Relaxed structures from a DFT study of one Xe atom in fluorosilicate glass (SiOF) with 7% F (modelled as Si36F8O68)

They can include metastable forms, forms that only their symmetry keeps from distorting, and reference structures, such as a clean host or a free molecule. Many lattices were held, and may come from another functional. Learned potentials proposed many of the starting structures, and made any amorphous part.

A cell of the film with one added Xe (8 F, 68 O, 36 Si and 1 Xe atoms), relaxed in r2SCAN+rVV10:
113
Lattice="12.0532 0.0236 -0.2607 0.0233 12.0602 -0.1696 -0.2632 -0.1715 11.6149" pbc="T T T"
O 5.828 3.571 -0.086
O 10.749 2.676 0.042
Si 4.124 11.354 -0.009
O 3.206 7.377 0.102
O 8.931 0.806 0.431
O 10.986 8.512 0.432
O 5.646 11.165 0.536
O 7.07 7.242 0.7
O 3.563 2.672 1.004
Si 4.794 3.728 1.132
Si 9.832 1.934 1.164
O 4.204 5.21 1.178
O 3.233 0.109 1.251
Si 3.432 6.586 1.488
O 8.795 2.944 1.88
Si 3 1.515 1.994
Si 10.687 8.397 2.011
O 1.968 6.376 2.118
Si 7.853 7.03 2.097
Si 6.129 11.304 2.066
O 10.84 1.308 2.242
O 8.322 5.488 2.163
O 9.145 7.984 2.233
F 7.504 10.549 2.23
O 1.44 1.715 2.298
O 5.593 3.356 2.507
O 4.337 7.375 2.58
O 10.994 9.854 2.644
O 6.305 0.79 2.651
O 11.651 7.266 2.653
Si 8.883 4.19 2.902
O 4.981 10.615 2.954
Si 0.204 1.359 3.272
O 10.431 4.385 3.3
O 6.849 7.307 3.33
O 3.885 1.572 3.374
Si 5.463 1.982 3.37
Si 0.995 6.579 3.381
O 0.442 11.945 3.723
Si 5.33 7.344 3.861
Si 11.522 10.737 3.887
O 0.8 5.104 4.01
Si 11.707 4.105 4.236
O 2.759 9.848 4.238
O 8.053 3.886 4.259
Si 4.353 10.093 4.33
O 0.116 2.538 4.385
O 1.665 7.51 4.522
O 10.254 11.38 4.648
O 5.067 8.693 4.716
O 6.11 2.21 4.835
O 5.04 6.112 4.885
O 8.673 1.435 5.022
O 0.297 9.74 5.131
Si 7.626 2.654 5.196
Si 1.724 8.994 5.162
F 7.444 10.124 5.448
O 4.611 11.193 5.474
Si 9.656 0.428 5.817
O 11.376 4.458 5.785
F 11.22 7.055 5.891
F 10.833 1.264 6.459
Si 4.707 5.906 6.457
O 3.541 4.772 6.626
F 7.665 3.098 6.709
Si 11.713 5.766 6.671
O 2.191 8.917 6.708
O 8.896 11.758 6.847
Si 7.676 10.712 6.904
O 4.167 7.257 7.143
Si 4.791 11.221 7.072
O 1.242 5.929 7.196
O 6.012 5.44 7.269
O 6.356 11.512 7.375
Si 2.365 4.895 7.723
Si 3.403 8.547 7.715
O 4.431 9.797 7.746
O 3.834 0.33 7.823
O 8.019 9.485 7.888
O 1.621 3.508 8.07
O 10.973 5.659 8.076
O 8.355 5.692 8.313
Si 6.826 5.283 8.646
F 3.029 5.427 9.065
Si 9.746 5.49 9.093
O 11.695 2.396 9.233
O 6.709 3.774 9.204
O 2.897 8.271 9.226
Si 3.607 0.988 9.276
O 4.519 2.315 9.391
Si 1.198 2.727 9.422
O 2.058 1.379 9.487
Si 8.433 9.596 9.454
O 9.292 1.404 9.603
O 9.984 9.171 9.631
O 9.722 4.03 9.735
O 6.318 6.267 9.823
O 8.136 11.119 9.885
Si 10.316 2.578 10.043
Si 5.915 2.714 10.11
F 0.129 7.862 10.227
O 6.777 1.361 10.324
O 9.942 6.585 10.267
O 7.607 8.556 10.341
O 3.999 -0.094 10.388
Si 8.19 0.599 10.492
Si 10.694 7.998 10.49
F 1.521 3.669 10.659
O 5.08 8.327 10.728
Si 3.472 8.364 10.737
Si 6.464 7.532 10.809
Xe 0.019 11.363 11.15
O 3.083 9.796 11.378

A cell of the film with one added Xe (8 F, 68 O, 36 Si and 1 Xe atoms), relaxed in r2SCAN+rVV10:
113
Lattice="12.0532 0.0236 -0.2607 0.0233 12.0602 -0.1696 -0.2632 -0.1715 11.6149" pbc="T T T"
Si 4.093 11.224 -0.07
O 3.163 7.263 -0.004
O 10.947 2.586 0.156
O 11.049 8.56 0.449
O 8.953 0.908 0.496
O 7.21 7.043 0.487
O 5.58 10.974 0.542
O 3.459 2.507 0.902
O 3.151 12.005 0.986
Si 4.574 3.68 1.08
Si 9.905 1.975 1.25
O 3.837 5.077 1.284
Si 3.226 6.552 1.434
Si 2.908 1.353 1.903
O 8.928 3.093 1.878
O 1.705 6.55 1.953
Si 7.843 7.048 1.975
Si 10.608 8.471 2
Si 6.078 11.247 2.046
O 9.036 8.129 2.084
O 1.36 1.552 2.26
O 8.445 5.592 2.298
F 7.461 10.526 2.266
O 10.79 1.299 2.403
O 5.449 3.294 2.404
O 6.244 0.765 2.501
O 4.137 7.316 2.535
O 11.45 7.287 2.724
O 10.934 9.899 2.691
Si 8.891 4.239 3.014
O 6.677 7.369 3.038
O 4.932 10.643 2.989
O 3.807 1.437 3.272
Si 5.365 1.91 3.252
Si 0.844 6.618 3.306
Si 0.197 1.33 3.354
O 10.346 4.343 3.683
Si 5.23 7.315 3.73
O 0.749 5.1 3.841
O 0.394 11.942 3.873
Si 11.466 10.723 3.978
O 7.862 3.853 4.205
O 2.691 9.831 4.21
Si 11.795 4.117 4.33
Si 4.286 10.064 4.329
O 0.228 2.562 4.408
O 1.592 7.487 4.445
O 4.994 8.639 4.636
O 5.986 2.113 4.73
O 5.082 6.059 4.761
O 10.195 11.333 4.771
O 8.574 1.4 4.893
Si 7.487 2.582 5.11
Si 1.681 8.944 5.135
O 0.252 9.69 5.178
Xe 8.767 7.336 5.547
F 7.333 10.253 5.541
O 4.534 11.118 5.516
Si 9.553 0.478 5.795
O 11.766 4.518 5.897
F 11.743 7.134 6.185
F 10.708 1.396 6.367
Si 4.857 5.842 6.353
F 7.506 2.949 6.646
O 3.764 4.646 6.624
O 2.238 8.799 6.643
O 8.76 11.944 6.879
Si 7.581 10.855 6.992
O 6.24 5.455 7.084
Si 0.026 5.73 7.143
O 4.281 7.173 7.05
Si 4.687 11.167 7.112
O 1.592 5.847 7.508
O 6.219 11.581 7.46
Si 3.451 8.415 7.641
Si 2.696 4.718 7.837
O 4.426 9.707 7.758
O 3.65 0.217 7.86
O 8.008 9.658 7.982
O 1.864 3.367 8.146
O 11.209 5.587 8.207
O 8.577 5.399 8.262
Si 6.982 5.293 8.508
F 3.514 5.128 9.14
O 2.94 8.056 9.129
O 6.603 3.881 9.185
Si 9.912 5.525 9.152
Si 3.588 0.92 9.312
O 4.525 2.237 9.295
O 11.751 2.45 9.273
Si 1.277 2.701 9.507
O 6.593 6.492 9.508
Si 8.4 9.825 9.552
O 2.067 1.317 9.699
O 9.276 1.657 9.708
O 9.965 9.48 9.789
O 8.07 11.361 9.893
Si 5.812 2.823 10.09
O 9.989 4.225 10.091
O 9.903 6.846 10.089
Si 10.437 2.684 10.188
F 0.107 8.111 10.16
O 4.098 -0.142 10.395
O 6.765 1.576 10.476
Si 10.691 8.208 10.478
O 7.562 8.802 10.453
Si 8.177 0.813 10.57
Si 3.477 8.23 10.642
F 1.572 3.728 10.684
Si 6.556 7.567 10.698
O 5.079 8.172 10.719
O 3.056 9.69 11.195
O 5.293 3.566 11.426

A cell of the film with one added Xe (8 F, 68 O, 36 Si and 1 Xe atoms), relaxed in r2SCAN+rVV10:
113
Lattice="12.0532 0.0236 -0.2607 0.0233 12.0602 -0.1696 -0.2632 -0.1715 11.6149" pbc="T T T"
O 2.978 9.77 -0.193
Si 3.461 11.303 -0.198
O 10.953 2.612 0.039
O 3.045 7.168 0.079
O 4.991 11.457 0.265
O 9.084 0.839 0.549
O 7.353 7.238 0.526
O 11.463 8.195 0.689
O 3.568 2.442 0.783
O 2.534 0.073 1.035
Si 4.614 3.658 1.026
F 6.998 10.264 1.05
Si 10.026 1.966 1.211
O 3.804 4.987 1.358
Si 3.29 6.496 1.531
Si 5.858 11.236 1.581
Si 2.893 1.43 1.849
O 8.983 3.013 1.852
Si 8.04 7.043 1.969
O 8.604 5.543 2.069
O 6.386 0.63 2.208
O 9.293 8.059 2.164
Si 10.88 8.392 2.188
O 11 1.379 2.335
O 5.568 3.209 2.273
O 1.877 6.531 2.293
O 1.535 2.05 2.439
O 4.407 7.249 2.439
O 11.175 9.917 2.702
O 4.966 10.57 2.75
Si 9.022 4.241 2.888
Si 5.553 1.77 3.024
O 3.994 1.257 3.061
O 6.943 7.204 3.142
O 11.651 7.321 3.119
Si 0.354 1.48 3.375
O 10.529 4.389 3.427
Si 1.047 6.634 3.662
Si 5.431 7.257 3.698
Xe 8.138 10.542 3.654
O 0.749 -0.048 3.766
Si 11.815 10.869 3.863
O 8.017 3.937 4.126
Si 4.56 10.069 4.232
O 0.894 5.136 4.255
O 2.959 9.891 4.346
Si 11.765 4.137 4.423
O 6.265 1.958 4.463
O 5.256 8.643 4.498
O 0.171 2.556 4.59
O 1.831 7.563 4.732
O 10.718 11.741 4.651
O 5.108 6.084 4.783
O 8.882 1.608 4.975
Si 7.635 2.636 4.997
O 0.498 9.858 5.153
Si 1.901 9.086 5.282
O 5.045 11.061 5.414
Si 9.817 0.58 5.799
O 11.334 4.549 5.93
F 11.075 7.146 6.028
F 7.554 9.362 6.217
Si 4.707 5.942 6.35
F 7.388 3.059 6.497
O 3.465 4.881 6.518
O 8.977 11.671 6.551
F 10.769 1.434 6.724
Si 11.635 5.882 6.802
O 2.29 9.099 6.848
O 4.158 7.311 6.982
Si 5.088 11.105 7.035
Si 7.981 10.579 7.144
O 5.989 5.498 7.214
O 1.172 6.131 7.256
O 6.617 11.371 7.508
Si 2.301 5.034 7.634
O 4.077 0.223 7.677
Si 3.529 8.57 7.746
O 4.655 9.727 7.762
O 1.451 3.694 7.898
O 10.905 5.749 8.213
O 8.774 9.838 8.321
O 8.27 5.666 8.489
Si 6.697 5.305 8.65
O 1.967 1.385 8.802
Si 3.46 0.827 9.037
F 3.038 5.421 8.988
O 11.644 2.443 9.143
Si 1.144 2.711 9.138
O 6.478 3.764 9.096
Si 9.687 5.57 9.248
O 3.074 8.183 9.243
O 4.458 2.01 9.505
O 9.228 1.482 9.706
O 6.106 6.317 9.777
O 9.761 4.114 9.924
Si 8.377 9.796 9.88
O 3.229 11.697 9.919
Si 10.342 2.618 10.075
Si 5.76 2.749 10.12
F -0.161 8.23 10.095
O 7.253 8.679 10.062
O 7.829 11.276 10.194
O 9.849 6.742 10.366
F 1.69 3.413 10.455
O 6.785 1.614 10.641
Si 8.141 0.747 10.693
O 9.699 9.388 10.709
Si 6.364 7.559 10.787
Si 10.651 8.085 10.799
Si 3.364 8.233 10.835
O 4.953 8.25 11.121
O 5.273 3.679 11.348

A cell of the film with one added Xe (8 F, 68 O, 36 Si and 1 Xe atoms), relaxed in r2SCAN+rVV10:
113
Lattice="12.0532 0.0236 -0.2607 0.0233 12.0602 -0.1696 -0.2632 -0.1715 11.6149" pbc="T T T"
O 11.015 2.633 -0.138
O 5.862 3.485 -0.108
Si 3.962 11.353 -0.027
O 8.824 1.303 0.159
O 3.09 7.352 0.259
O 11.21 8.408 0.491
O 7.34 7.427 0.719
O 5.415 11.088 0.664
Si 9.984 2.064 0.984
O 3.514 2.753 1.02
O 3.029 0.201 1.118
Si 4.847 3.687 1.121
O 4.399 5.224 1.183
Xe 8.978 10.758 1.248
Si 3.579 6.554 1.58
O 9.179 3.132 1.859
O 10.878 1.178 1.994
Si 2.918 1.572 1.965
Si 8 7.082 2.149
Si 10.942 8.208 2.067
O 8.285 5.498 2.158
Si 5.671 11.155 2.245
O 1.385 1.779 2.368
O 5.655 3.195 2.45
O 9.405 7.839 2.376
O 2.301 6.208 2.48
O 4.572 7.468 2.469
O 11.864 6.99 2.563
F 6.683 10.05 2.744
O 6.175 0.564 2.82
O 11.371 9.591 2.781
Si 8.953 4.283 2.947
O 4.293 10.75 2.978
Si 0.108 1.309 3.229
O 3.819 1.571 3.337
Si 5.413 1.89 3.387
O 7.012 7.412 3.384
O 10.382 4.662 3.583
Si 1.131 6.422 3.556
Si 5.464 7.471 3.819
O 0.376 11.924 3.753
Si 11.539 10.665 3.968
O 11.873 2.504 4.058
O 7.991 3.833 4.166
O 0.878 4.949 4.178
Si 11.663 4.074 4.362
Si 4.132 10.11 4.444
O 10.132 11.285 4.483
O 5.062 8.804 4.631
O 1.516 7.463 4.733
O 2.591 9.777 4.675
O 6.063 2.184 4.84
O 5.115 6.234 4.821
O 8.65 1.422 4.907
Si 7.594 2.626 5.137
O 0.154 9.79 5.429
Si 1.503 8.901 5.481
F 7.458 9.862 5.503
O 4.608 11.213 5.514
Si 9.583 0.353 5.675
F 11.31 6.926 5.913
O 11.463 4.323 5.957
F 10.817 1.097 6.323
Si 4.739 6.037 6.38
O 3.664 4.813 6.522
F 7.669 3.08 6.648
O 8.773 11.746 6.7
Si 11.8 5.681 6.77
Si 7.691 10.576 6.893
O 4.044 7.343 7.01
O 1.866 8.747 7.044
Si 4.751 11.169 7.116
O 6.055 5.743 7.248
O 1.328 5.825 7.303
O 6.33 11.239 7.442
Si 2.533 4.817 7.673
O 3.918 0.377 7.843
Si 3.258 8.484 7.822
O 4.163 9.822 7.779
O 8.254 9.479 7.926
O 1.876 3.376 7.961
O 11.026 5.704 8.156
O 8.382 5.707 8.305
Si 6.817 5.476 8.637
O 11.739 2.582 8.986
F 3.255 5.306 9.004
O 6.496 3.978 9.127
Si 9.756 5.594 9.125
Si 3.58 0.982 9.291
Si 1.276 2.706 9.306
O 2.991 8.062 9.348
O 9.358 1.609 9.361
O 4.371 2.386 9.421
O 1.998 1.28 9.484
Si 8.482 9.776 9.506
O 8.214 11.349 9.728
O 6.424 6.476 9.843
O 6.753 1.492 9.922
Si 10.422 2.702 9.902
O 9.778 4.172 9.857
O 9.998 9.391 9.91
Si 5.824 2.812 9.992
F 0.109 7.975 10.113
Si 8.201 0.859 10.219
O 9.874 6.772 10.223
O 7.447 8.875 10.324
O 4.015 -0.102 10.393
F 1.596 3.659 10.534
Si 10.74 8.102 10.534
Si 6.513 7.7 10.891
Si 3.429 8.305 10.88
O 5.029 8.283 11.041
O 2.935 9.789 11.321

A cell of the film with one added Xe (8 F, 68 O, 36 Si and 1 Xe atoms), relaxed in r2SCAN+rVV10:
113
Lattice="11.7977 -0.0413 0.3888 -0.0411 11.6705 -0.2597 0.3926 -0.262 12.277" pbc="T T T"
Si 7.221 6.916 0.236
O 0.21 0.324 0.278
Si 2.585 4.055 0.335
O 3.965 4.943 0.359
Si 5.696 9.424 0.394
O 2.961 2.513 0.699
O 9.691 4.19 0.874
O 6.223 7.99 0.888
O 4.214 9.607 0.973
O 6.669 10.575 0.961
Si 6.494 0.497 1.122
Si 2.691 9.136 1.065
O 4.908 0.781 1.232
O 9.569 0.882 1.217
O 1.508 4.586 1.409
O 8.148 6.313 1.394
O 1.824 10.458 1.388
Si 0.379 11.145 1.368
Si 3.956 1.923 1.824
Si 8.665 4.889 1.91
O 11.014 9.985 1.922
O 7.335 3.96 2.024
F 10.595 7.453 1.964
O 2.498 8.028 2.218
O 7.295 1.17 2.364
O 4.885 3.126 2.372
Si 8.888 1.118 2.644
F 0.3 0.472 2.856
Si 10.742 8.725 2.895
Si 6.06 3.99 3.002
Si 1.235 4.595 3.013
O 3.113 1.384 3.099
F 5.575 5.492 3.129
O 9.453 2.402 3.391
O 9.355 4.995 3.372
O 1.178 6.118 3.508
Si 1.591 7.67 3.497
O 0.226 8.551 3.461
F 9.198 -0.096 3.608
O 2.428 3.83 3.796
O 11.655 3.803 3.77
O 9.424 8.887 3.792
Si 10.077 3.718 4.078
Si 2.791 2.355 4.365
O 6.426 3.433 4.474
O 2.401 8.033 4.836
O 7.579 10.249 5.113
O 6.303 0.914 5.206
O 1.558 1.801 5.202
Si 8.828 9.246 5.243
O 4.101 2.44 5.312
Si 5.701 2.393 5.471
O 9.763 3.655 5.653
F 5.12 10.454 5.806
Si 6.499 11.224 5.788
O 0.296 11.385 5.841
F 8.32 7.896 5.895
O 9.937 9.857 6.237
Si 2.009 8.29 6.375
O 0.473 8.798 6.443
Si 0.758 1.23 6.462
Xe 5.455 6.24 6.506
Si 11.373 10.086 6.938
F 6.016 2.809 6.963
O 2.995 9.403 6.986
Si 9.894 2.934 7.093
O 11.277 2.112 7.154
O 2.143 6.911 7.198
O 8.685 1.892 7.362
O 6.944 -0.061 7.551
O 1.689 1.265 7.768
O 9.851 4.074 8.224
Si 3.701 9.923 8.334
Si 7.919 0.905 8.395
Si 1.664 6.052 8.468
O 5.213 9.356 8.529
O 11.196 10.439 8.506
O 3.767 -0.14 8.613
O 2.55 4.703 8.558
O 11.91 5.66 8.664
Si 2.749 1.059 8.942
O 8.972 -0.013 9.191
O 3.594 2.396 9.201
Si 10.469 5.192 9.201
O 9.489 6.478 9.202
O 7.092 7.64 9.305
O 7.066 1.709 9.507
Si 9.952 10.573 9.528
O 9.264 9.119 9.644
O 2.819 9.375 9.595
Si 3.341 3.904 9.711
Si 5.746 8.42 9.741
O 1.9 6.891 9.837
Si 8.624 7.66 9.874
O 4.774 4.594 10.06
O 4.493 7.463 10.191
F 1.933 0.695 10.25
Si 2.947 7.973 10.406
O 10.686 4.527 10.667
O 10.485 11.119 10.944
Si 7.326 2.098 11.05
O 8.71 2.915 11.133
O 2.438 3.863 11.082
O 6.101 9.314 11.053
Si 5.519 4.508 11.505
O 8.59 7.386 11.464
O 11.142 2.034 11.633
O 6.125 3.009 11.618
Si 10.176 3.346 11.642
O 6.721 5.554 11.717
O 7.418 0.773 11.971
O 2.602 8.203 11.954
Si 11.023 0.543 12.274

A cell of the film with one added Xe (8 F, 68 O, 36 Si and 1 Xe atoms), relaxed in r2SCAN+rVV10:
113
Lattice="11.7977 -0.0413 0.3888 -0.0411 11.6705 -0.2597 0.3926 -0.262 12.277" pbc="T T T"
O 0.125 0.26 0.231
Si 7.183 6.918 0.181
Si 2.535 4.035 0.302
O 3.899 4.948 0.321
Si 5.718 9.442 0.349
O 2.938 2.506 0.695
O 9.714 4.221 0.928
O 6.226 8.009 0.867
O 6.693 10.598 0.903
Si 2.764 9.058 1.017
O 4.247 9.662 0.957
Si 6.507 0.521 1.117
O 1.762 10.313 1.147
O 4.923 0.813 1.202
O 9.564 0.968 1.27
O 8.148 6.328 1.317
Si 0.376 11.09 1.309
O 1.451 4.57 1.366
Si 3.962 1.941 1.808
Si 8.647 4.93 1.916
O 7.314 4.004 2.032
O 10.97 10.022 2.058
F 10.526 7.459 2.168
O 4.865 3.166 2.348
O 2.545 8.059 2.259
O 7.272 1.172 2.394
Si 8.862 1.165 2.691
F 0.49 0.448 2.774
Si 6.019 4.055 2.986
Si 1.193 4.597 2.973
Si 10.729 8.766 3.04
O 3.149 1.376 3.092
F 5.526 5.558 3.07
O 9.3 5.055 3.395
O 9.375 2.456 3.464
O 1.175 6.126 3.456
Si 1.611 7.672 3.508
O 0.264 8.582 3.529
F 9.208 -0.046 3.644
O 11.599 3.841 3.738
O 2.365 3.802 3.756
O 9.428 8.937 3.951
Si 10.033 3.782 4.1
Si 2.757 2.34 4.343
O 6.346 3.544 4.483
O 2.411 7.98 4.862
O 6.287 1.024 5.225
O 1.525 1.74 5.156
O 7.63 10.4 5.22
O 4.044 2.481 5.315
Si 8.791 9.3 5.381
Si 5.645 2.488 5.481
O 9.788 3.748 5.688
F 5.114 10.531 5.765
Si 6.472 11.336 5.815
O 0.302 11.316 5.872
F 8.142 7.99 5.981
Si 0.741 1.185 6.435
Si 2.033 8.216 6.404
O 9.936 9.782 6.402
O 0.502 8.738 6.543
F 5.937 2.943 6.966
O 3.028 9.323 7
Si 11.403 10.036 7.029
O 11.239 2.05 7.099
Si 9.905 2.957 7.093
O 2.227 6.814 7.18
O 8.637 1.981 7.336
O 6.832 0.075 7.592
O 1.691 1.269 7.727
O 9.938 4.05 8.271
Si 7.899 0.986 8.383
Si 1.765 5.916 8.43
Si 3.712 9.84 8.355
O 3.64 11.438 8.4
O 2.553 4.504 8.457
O 5.257 9.362 8.488
O 11.241 10.45 8.589
O 11.983 5.65 8.699
Si 2.682 0.985 8.947
O 8.987 0.019 9.061
O 7.161 7.647 9.138
Si 10.529 5.207 9.22
O 9.567 6.509 9.151
O 3.59 2.264 9.269
O 7.115 1.786 9.541
Si 9.916 10.623 9.507
O 2.899 9.201 9.623
O 9.209 9.176 9.595
Si 3.324 3.795 9.689
Si 5.842 8.406 9.657
O 2.163 6.641 9.819
Si 8.651 7.675 9.786
O 4.739 4.519 10.033
O 4.679 7.347 10.075
F 1.785 0.63 10.204
Si 3.14 7.782 10.383
O 10.701 4.587 10.713
O 10.317 11.226 10.943
O 2.395 3.806 11.045
O 6.142 9.278 11.001
Si 7.346 2.157 11.089
O 8.705 3.012 11.192
O 8.507 7.373 11.365
Si 5.47 4.499 11.489
Xe 11.602 8.133 11.541
O 11.134 2.077 11.658
O 6.109 3.019 11.653
Si 10.188 3.403 11.685
O 6.654 5.561 11.696
O 7.467 0.824 11.99
O 2.899 7.93 11.958
Si 10.958 0.583 12.284

A cell of the film with one added Xe (8 F, 68 O, 36 Si and 1 Xe atoms), relaxed in r2SCAN+rVV10:
113
Lattice="11.7977 -0.0413 0.3888 -0.0411 11.6705 -0.2597 0.3926 -0.262 12.277" pbc="T T T"
O 0.221 0.317 0.224
Si 2.575 3.961 0.322
Si 7.246 6.863 0.265
O 3.919 4.905 0.365
Si 5.763 9.384 0.395
O 2.989 2.442 0.744
O 9.68 4.102 0.912
O 6.274 7.958 0.922
O 4.255 9.58 0.885
Si 2.726 9.149 1.015
O 6.695 10.532 1.024
O 9.545 0.838 1.139
Si 6.499 0.452 1.23
O 1.885 10.495 1.302
Si 0.424 11.143 1.31
O 4.922 0.736 1.409
O 1.446 4.471 1.355
O 8.171 6.24 1.412
Si 3.959 1.908 1.919
Si 8.658 4.81 1.944
O 11.071 9.969 1.856
F 10.562 7.459 2.016
O 7.309 3.912 2.065
O 2.531 8.099 2.214
O 4.866 3.14 2.431
O 7.354 1.084 2.457
Si 8.961 1.065 2.607
F 0.36 0.468 2.8
Si 10.744 8.768 2.885
Si 6.013 4.077 3.004
Si 1.209 4.603 2.959
F 5.543 5.587 2.953
O 3.108 1.431 3.214
O 9.536 2.364 3.3
O 1.151 6.158 3.321
F 9.386 11.55 3.276
O 9.323 4.91 3.416
Si 1.585 7.695 3.449
O 0.241 8.613 3.444
O 11.657 3.821 3.824
O 2.423 3.912 3.777
O 9.411 8.986 3.757
Si 10.085 3.64 4.1
Si 2.76 2.463 4.423
O 6.313 3.696 4.545
O 2.368 7.946 4.826
O 7.755 10.686 5.042
O 1.494 1.944 5.24
Si 8.802 9.467 5.171
O 6.266 1.178 5.273
O 4.033 2.609 5.414
Si 5.636 2.636 5.556
F 5.222 10.535 5.562
O 9.727 3.402 5.652
Si 6.51 11.432 5.728
F 7.948 8.281 5.782
O 0.332 11.408 5.771
Xe 10.488 6.475 5.991
O 9.996 9.826 6.192
Si 2.071 8.244 6.376
Si 0.774 1.236 6.48
O 0.602 8.901 6.531
O 3.191 9.263 6.922
Si 11.414 10.127 6.905
F 5.975 3.083 7.032
Si 9.879 2.826 7.155
O 2.137 6.853 7.195
O 11.267 2.027 7.29
O 8.664 1.818 7.49
O 6.799 0 7.556
O 1.761 1.208 7.741
O 9.866 4.024 8.228
Si 3.799 9.841 8.293
O 3.782 11.448 8.287
O 11.144 10.54 8.443
Si 7.826 0.838 8.47
O 2.63 4.629 8.533
Si 1.727 5.97 8.478
O 5.314 9.312 8.542
O 11.978 5.534 8.76
Si 2.826 0.985 8.907
O 8.798 -0.19 9.232
O 3.681 2.317 9.167
Si 10.505 5.106 9.236
O 9.543 6.399 9.232
O 7.163 7.57 9.297
O 2.876 9.294 9.527
Si 9.927 10.519 9.502
O 7.002 1.646 9.596
O 9.381 9.011 9.642
Si 3.399 3.817 9.694
O 2.005 6.803 9.84
Si 5.841 8.379 9.755
Si 8.684 7.583 9.893
O 4.805 4.54 10.077
F 2.025 0.612 10.221
O 4.578 7.446 10.23
Si 3.016 7.925 10.392
O 10.66 4.467 10.712
O 10.486 11.086 10.896
Si 7.289 2.05 11.131
O 2.476 3.727 11.05
O 6.247 9.268 11.055
O 8.687 2.845 11.176
Si 5.507 4.477 11.545
O 8.619 7.315 11.483
O 11.148 1.997 11.597
O 6.106 2.979 11.7
Si 10.157 3.281 11.672
O 6.708 5.52 11.761
O 2.62 8.186 11.924
O 7.369 0.741 12.067
Si 11.025 0.504 12.224

A cell of the film with one added Xe (8 F, 68 O, 36 Si and 1 Xe atoms), relaxed in r2SCAN+rVV10:
113
Lattice="11.7977 -0.0413 0.3888 -0.0411 11.6705 -0.2597 0.3926 -0.262 12.277" pbc="T T T"
O 0.241 0.224 0.162
Si 7.165 6.908 0.23
Si 2.575 3.859 0.3
O 3.915 4.807 0.36
Si 5.741 9.472 0.425
O 2.981 2.342 0.718
O 9.611 4.149 0.868
O 6.176 7.994 0.879
O 6.847 10.555 0.885
Si 6.657 0.48 1.088
O 5.068 0.752 1.119
O 1.402 4.417 1.247
O 4.359 9.778 1.181
O 9.67 0.802 1.273
Si 2.822 9.354 1.256
O 8.118 6.314 1.37
Si 0.444 11.233 1.355
O 1.936 10.679 1.511
Si 4.054 1.792 1.788
Si 8.618 4.892 1.908
F 10.597 7.52 1.903
O 7.289 3.979 2.068
O 11.186 10.008 2.058
O 7.391 1.131 2.38
O 4.907 3.036 2.354
O 2.616 8.272 2.426
F 0.263 0.716 2.685
Si 8.981 1.113 2.682
Si 1.266 4.509 2.858
Si 10.816 8.704 2.931
Si 5.99 3.992 3.008
O 3.302 1.141 3.068
F 5.428 5.47 3.077
O 1.512 6.041 3.28
O 9.488 2.45 3.37
O 9.316 5.037 3.362
O 2.399 3.538 3.487
O 0.231 8.336 3.524
Si 1.688 7.613 3.562
F 9.319 -0.039 3.709
O 11.63 3.931 3.735
O 9.474 8.911 3.785
Si 10.067 3.78 4.068
Si 2.778 2.146 4.23
O 6.305 3.501 4.515
O 1.514 1.539 4.99
O 2.361 7.859 5.013
O 7.58 10.306 5.032
O 6.254 0.952 5.16
Si 8.751 9.21 5.19
O 3.996 2.389 5.277
Si 5.598 2.401 5.461
O 9.751 3.695 5.645
F 8.087 7.866 5.692
O 0.15 11.222 5.702
Si 6.493 11.261 5.727
F 5.13 10.463 5.778
Xe 1.333 4.59 6.139
Si 0.683 1.057 6.274
O 9.806 9.669 6.319
Si 1.98 8.357 6.502
O 0.406 8.72 6.479
Si 11.267 9.982 6.929
O 11.203 1.946 6.957
F 5.884 2.801 6.963
O 2.886 9.605 6.992
Si 9.94 2.943 7.068
O 6.966 -0.008 7.477
O 8.666 2.022 7.457
O 1.638 1.099 7.56
O 2.23 7.212 7.603
O 10.153 4.083 8.187
Si 7.903 0.932 8.385
Si 3.648 10.04 8.357
O 5.141 9.412 8.533
O 11.148 10.429 8.479
O 3.779 -0.021 8.632
Si 2.681 1.148 8.766
O 3.427 2.568 8.836
Si 1.596 6.343 8.802
O 2.48 5.009 8.877
O 11.835 6.034 8.932
O 8.937 -0.03 9.156
O 9.298 6.369 9.199
Si 10.47 5.248 9.258
O 6.991 7.678 9.305
O 7.011 1.661 9.519
Si 9.9 10.542 9.502
O 9.228 9.072 9.597
Si 3.312 3.928 9.697
O 2.797 9.531 9.661
Si 8.53 7.637 9.849
Si 5.663 8.479 9.758
F 1.854 0.909 10.097
O 4.785 4.504 10.072
O 1.753 7.147 10.192
O 4.4 7.539 10.214
Si 2.927 8.181 10.563
O 10.709 4.533 10.699
O 10.422 11.084 10.926
Si 7.361 2.093 11.032
O 8.708 2.975 11.009
O 2.47 3.604 11.048
O 6.009 9.361 11.084
O 8.51 7.388 11.443
Si 5.499 4.434 11.531
O 11.085 1.997 11.636
Si 10.155 3.336 11.629
O 6.155 2.957 11.657
O 6.653 5.529 11.753
O 7.617 0.803 11.971
O 2.754 8.461 12.126
Si 11.023 0.488 12.248
